Relaxed crystal structures

BaAl2Te4 (P4/nbm), relaxed in r2SCAN+rVV10:
{"group": "P4/nbm", "origin": 2, "cell": {"a": 8.551, "c": 6.709}, "sites": [["Ba", "2a", 0.25, 0.25, 0], ["Al", "2c", 0.75, 0.25, 0], ["Al", "2d", 0.75, 0.25, 0.5], ["Te", "8m", 0.0821, 0.9179, 0.2513]]}

SrAl2Te4 (I422), relaxed in r2SCAN+rVV10:
{"group": "I422", "cell": {"a": 8.312, "c": 6.688}, "sites": [["Sr", "2a", 0, 0, 0], ["Al", "4c", 0, 0.5, 0], ["Te", "8j", 0.1727, 0.6727, 0.25]]}

CdAlSbTe (R3m), relaxed in r2SCAN+rVV10:
{"group": "R3m", "cell": {"a": 4.559, "c": 21.675}, "sites": [["Cd", "3a", 0, 0, 0], ["Al", "3a", 0, 0, 0.5206], ["Te", "3a", 0, 0, 0.139], ["Sb", "3a", 0, 0, 0.6387]]}

ReAlGe (I4mm), relaxed in r2SCAN+rVV10:
{"group": "I4mm", "cell": {"a": 3.233, "c": 8.112}, "sites": [["Re", "2a", 0, 0, 0], ["Al", "2a", 0, 0, 0.3321], ["Ge", "2a", 0, 0, 0.6587]]}
